Relaxed structures: Fm-3m Rh(110) on Pna21 BeSiN2(010)

9 cells of Rh(110) on 4 of BeSiN2(010), with [1-1-2] along [001]; the film is strained by +0.8% and +0.5% in the plane and −0.2% along its normal. The learned potential PET-MAD placed the film on the substrate, for up to three pairs of terminations. DFT then relaxed up to 6 Å on each side of the interface, with the rest of the substrate held and the rest of the film rigid, and the same atoms of each slab alone.

The strained slab of Fm-3m Rh(110) alone (Rh81), relaxed in r2SCAN+rVV10:
81
Lattice="4.6722 0 0 0 19.8779 0 0 0 24" pbc="T T F"
Rh 3.592 1.495 6.786
Rh 2.034 3.704 6.786
Rh 0.477 5.912 6.786
Rh 3.592 8.121 6.786
Rh 2.034 10.33 6.786
Rh 0.477 12.538 6.786
Rh 3.592 14.747 6.786
Rh 2.034 16.956 6.786
Rh 0.477 19.164 6.786
Rh 1.254 1.498 7.98
Rh 4.368 3.706 7.98
Rh 2.811 5.915 7.98
Rh 1.254 8.124 7.98
Rh 4.368 10.332 7.98
Rh 2.811 12.541 7.98
Rh 1.254 14.75 7.98
Rh 4.368 16.958 7.98
Rh 2.811 19.167 7.98
Rh 3.588 1.499 9.329
Rh 2.031 3.708 9.329
Rh 0.474 5.917 9.329
Rh 3.588 8.125 9.329
Rh 2.031 10.334 9.329
Rh 0.474 12.543 9.329
Rh 3.588 14.751 9.329
Rh 2.031 16.96 9.329
Rh 0.474 19.169 9.329
Rh 1.253 1.499 10.694
Rh 4.368 3.707 10.694
Rh 2.81 5.916 10.694
Rh 1.253 8.124 10.694
Rh 4.368 10.333 10.694
Rh 2.81 12.542 10.694
Rh 1.253 14.751 10.694
Rh 4.368 16.959 10.694
Rh 2.81 19.168 10.694
Rh 3.589 1.498 12.011
Rh 2.031 3.706 12.011
Rh 0.474 5.915 12.011
Rh 3.589 8.124 12.011
Rh 2.031 10.332 12.011
Rh 0.474 12.541 12.011
Rh 3.589 14.75 12.011
Rh 2.031 16.958 12.011
Rh 0.474 19.167 12.011
Rh 1.252 1.499 13.301
Rh 4.367 3.707 13.301
Rh 2.81 5.916 13.301
Rh 1.252 8.125 13.301
Rh 4.367 10.333 13.301
Rh 2.81 12.542 13.301
Rh 1.252 14.751 13.301
Rh 4.367 16.959 13.301
Rh 2.81 19.168 13.301
Rh 3.592 1.497 14.668
Rh 2.035 3.706 14.668
Rh 0.477 5.914 14.668
Rh 3.592 8.123 14.668
Rh 2.035 10.332 14.668
Rh 0.477 12.54 14.668
Rh 3.592 14.749 14.668
Rh 2.035 16.958 14.668
Rh 0.477 19.166 14.668
Rh 1.254 1.5 16.025
Rh 4.369 3.709 16.025
Rh 2.812 5.918 16.025
Rh 1.254 8.126 16.025
Rh 4.369 10.335 16.025
Rh 2.812 12.543 16.025
Rh 1.254 14.752 16.025
Rh 4.369 16.961 16.025
Rh 2.812 19.169 16.025
Rh 3.592 1.502 17.214
Rh 2.034 3.711 17.214
Rh 0.477 5.919 17.214
Rh 3.592 8.128 17.214
Rh 2.034 10.337 17.214
Rh 0.477 12.545 17.214
Rh 3.592 14.754 17.214
Rh 2.034 16.963 17.214
Rh 0.477 19.171 17.214

The interface (Be48N96Rh81Si48), relaxed in r2SCAN+rVV10:
273
Lattice="4.6722 0 0 0 19.8779 0 0 0 43.2" pbc="T T F"
N 0.619 0.455 7.638
N 2.988 2.101 7.574
N 0.619 5.425 7.638
N 2.988 7.07 7.574
N 0.619 10.394 7.638
N 2.988 12.04 7.574
N 0.619 15.364 7.638
N 2.988 17.009 7.574
Si 2.255 0.672 7.827
Be 4.55 1.942 7.782
Si 2.255 5.641 7.827
Be 4.55 6.911 7.782
Si 2.255 10.611 7.827
Be 4.55 11.881 7.782
Si 2.255 15.58 7.827
Be 4.55 16.85 7.782
Be 2.351 2.931 8.928
Be 2.351 7.9 8.928
Be 2.351 12.869 8.928
Be 2.351 17.839 8.928
N 0.571 2.904 9.019
Si 0.01 4.538 8.981
N 2.936 4.565 8.97
N 0.571 7.874 9.019
Si 0.01 9.508 8.981
N 2.936 9.535 8.97
N 0.571 12.843 9.019
Si 0.01 14.477 8.981
N 2.936 14.504 8.97
N 0.571 17.813 9.019
Si 0.01 19.447 8.981
N 2.936 19.474 8.97
N 0.56 0.411 10.428
N 0.56 5.381 10.428
N 0.56 10.35 10.428
N 0.56 15.32 10.428
Be 2.334 0.413 10.487
Si 0.004 2.058 10.453
N 2.931 2.089 10.466
Be 2.334 5.383 10.487
Si 0.004 7.027 10.453
N 2.931 7.059 10.466
Be 2.334 10.352 10.487
Si 0.004 11.996 10.453
N 2.931 12.028 10.466
Be 2.334 15.322 10.487
Si 0.004 16.966 10.453
N 2.931 16.998 10.466
N 0.593 2.878 11.86
Si 2.339 2.907 11.874
N 2.9 4.547 11.892
Be 0.002 4.559 11.875
N 0.593 7.847 11.86
Si 2.339 7.876 11.874
Be 0.002 9.529 11.875
N 2.9 9.517 11.892
N 0.593 12.816 11.86
Si 2.339 12.845 11.874
Be 0.002 14.498 11.875
N 2.9 14.486 11.892
N 0.593 17.786 11.86
Si 2.339 17.815 11.874
Be 0.002 19.468 11.875
N 2.9 19.456 11.892
N 0.59 0.394 13.325
Si 2.339 0.422 13.308
Be 0.002 2.075 13.307
N 2.9 2.062 13.29
N 0.59 5.363 13.325
Si 2.339 5.391 13.308
Be 0.002 7.044 13.307
N 2.9 7.032 13.29
N 0.59 10.333 13.325
Si 2.339 10.361 13.308
Be 0.002 12.014 13.307
N 2.9 12.001 13.29
N 0.59 15.302 13.325
Si 2.339 15.33 13.308
Be 0.002 16.983 13.307
N 2.9 16.971 13.29
Be 2.338 2.895 14.745
Si 0.003 4.548 14.743
N 2.926 4.576 14.726
Be 2.338 7.864 14.745
Si 0.003 9.517 14.743
N 2.926 9.545 14.726
Be 2.338 12.834 14.745
Si 0.003 14.486 14.743
N 2.926 14.515 14.726
Be 2.338 17.803 14.745
Si 0.003 19.456 14.743
N 2.926 19.484 14.726
N 0.564 2.907 14.761
N 0.564 7.876 14.761
N 0.564 12.846 14.761
N 0.564 17.815 14.761
N 0.564 0.422 16.16
Be 2.338 0.41 16.177
Si 0.003 2.063 16.178
N 2.926 2.091 16.195
N 0.564 5.392 16.16
Be 2.338 5.38 16.177
Si 0.003 7.032 16.178
N 2.926 7.06 16.195
Be 2.338 10.349 16.177
N 0.564 10.361 16.16
Si 0.003 12.002 16.178
N 2.926 12.03 16.195
N 0.564 15.331 16.16
Be 2.338 15.319 16.177
Si 0.003 16.971 16.178
N 2.926 16.999 16.195
N 0.59 2.878 17.596
Si 2.339 2.907 17.613
N 2.9 4.547 17.631
Be 0.002 4.559 17.614
N 0.59 7.848 17.596
Si 2.339 7.876 17.613
Be 0.002 9.529 17.614
N 2.9 9.517 17.631
N 0.59 12.818 17.596
Si 2.339 12.845 17.613
Be 0.002 14.498 17.614
N 2.9 14.486 17.631
N 0.59 17.787 17.596
Si 2.339 17.815 17.613
Be 0.002 19.468 17.614
N 2.9 19.456 17.631
Si 2.351 0.425 19.05
Be 0.01 2.075 19.04
N 2.911 2.066 19.034
Si 2.347 5.4 19.045
N 2.899 7.043 19.044
N 2.886 12.002 19.039
Be 4.659 11.997 19.049
N 0.586 15.299 19.026
Si 2.333 15.327 19.035
Be 0 16.98 19.014
N 2.905 16.965 19.018
N 0.601 0.405 19.057
N 0.597 5.367 19.056
Be 4.671 7.059 19.05
N 0.576 10.333 19.076
Si 2.327 10.359 19.059
N 2.917 14.499 20.446
Si 4.661 14.455 20.412
N 0.579 17.822 20.44
Be 2.347 17.808 20.44
N 0.579 2.89 20.496
Be 2.352 2.898 20.477
Si 0.019 4.541 20.464
N 2.943 4.573 20.455
N 0.549 7.899 20.508
Be 2.32 7.898 20.526
Si 4.646 9.541 20.506
N 2.898 9.569 20.498
N 0.527 12.819 20.506
Be 2.299 12.826 20.506
Si 0.019 19.456 20.462
N 2.945 19.484 20.465
N 0.592 15.345 21.78
Si 0.01 16.949 21.824
N 0.615 0.392 21.91
Si 0.037 2.027 21.923
N 0.608 5.415 21.865
Be 2.363 5.435 21.916
Si 4.662 7.031 21.911
Be 2.348 15.33 21.902
N 2.949 16.949 21.854
Be 2.371 0.396 21.987
N 2.969 2.04 21.971
N 2.924 7.079 21.984
N 0.499 10.394 21.957
Be 2.268 10.389 22.029
Si 4.594 12.036 21.971
N 2.853 12.07 22.011
Be 4.554 14.553 23.015
Be 4.653 4.515 23.13
N 0.658 3 23.199
N 3.039 4.573 23.216
N 0.636 17.717 23.214
Si 2.334 17.784 23.229
Be 4.661 19.271 23.176
Si 2.388 3.012 23.283
N 0.61 7.868 23.287
Be 4.528 9.468 23.263
N 0.529 13.034 23.262
N 3.042 19.364 23.307
N 2.851 9.55 23.411
Si 2.254 12.992 23.424
N 2.927 14.587 23.387
Si 2.382 7.878 23.494
Rh 1.391 16.19 24.969
Rh 4.382 7.359 25.109
Rh 4.346 13.899 25.115
Rh 4.324 0.738 25.221
Rh 1.24 2.806 25.24
Rh 2.795 5.164 25.152
Rh 1.439 9.637 25.199
Rh 2.881 11.689 25.206
Rh 2.943 18.495 25.294
Rh 0.482 5.133 26.425
Rh 2.069 7.364 26.382
Rh 2.046 13.972 26.401
Rh 3.681 16.169 26.417
Rh 2.036 0.718 26.516
Rh 3.568 2.971 26.467
Rh 3.751 9.533 26.502
Rh 0.544 11.78 26.466
Rh 0.581 18.355 26.469
Rh 1.325 16.164 27.72
Rh 4.398 0.717 27.784
Rh 1.263 2.949 27.789
Rh 2.83 5.159 27.759
Rh 4.43 7.323 27.755
Rh 1.341 9.55 27.784
Rh 2.892 11.77 27.802
Rh 4.421 13.975 27.761
Rh 2.869 18.356 27.815
Rh 3.625 2.937 29.14
Rh 0.512 5.144 29.132
Rh 2.087 7.344 29.122
Rh 3.661 9.543 29.14
Rh 0.535 11.77 29.14
Rh 2.084 13.977 29.119
Rh 3.654 16.164 29.117
Rh 0.532 18.379 29.145
Rh 2.068 0.724 29.152
Rh 4.42 0.719 30.461
Rh 1.305 2.928 30.461
Rh 2.862 5.137 30.461
Rh 4.42 7.345 30.461
Rh 1.305 9.554 30.461
Rh 2.862 11.763 30.461
Rh 4.42 13.971 30.461
Rh 1.305 16.18 30.461
Rh 2.862 18.389 30.461
Rh 2.083 0.718 31.751
Rh 3.641 2.927 31.751
Rh 0.526 5.136 31.751
Rh 2.083 7.344 31.751
Rh 3.641 9.553 31.751
Rh 0.526 11.762 31.751
Rh 2.083 13.97 31.751
Rh 3.641 16.179 31.751
Rh 0.526 18.388 31.751
Rh 4.423 0.72 33.118
Rh 1.308 2.929 33.118
Rh 2.866 5.137 33.118
Rh 4.423 7.346 33.118
Rh 1.308 9.555 33.118
Rh 2.866 11.763 33.118
Rh 4.423 13.972 33.118
Rh 1.308 16.18 33.118
Rh 2.866 18.389 33.118
Rh 2.085 0.717 34.474
Rh 3.643 2.925 34.474
Rh 0.528 5.134 34.474
Rh 2.085 7.343 34.474
Rh 3.643 9.552 34.474
Rh 0.528 11.76 34.474
Rh 2.085 13.969 34.474
Rh 3.643 16.177 34.474
Rh 0.528 18.386 34.474
Rh 4.423 0.715 35.664
Rh 1.308 2.924 35.664
Rh 2.865 5.132 35.664
Rh 4.423 7.341 35.664
Rh 1.308 9.55 35.664
Rh 2.865 11.758 35.664
Rh 4.423 13.967 35.664
Rh 1.308 16.176 35.664
Rh 2.865 18.384 35.664
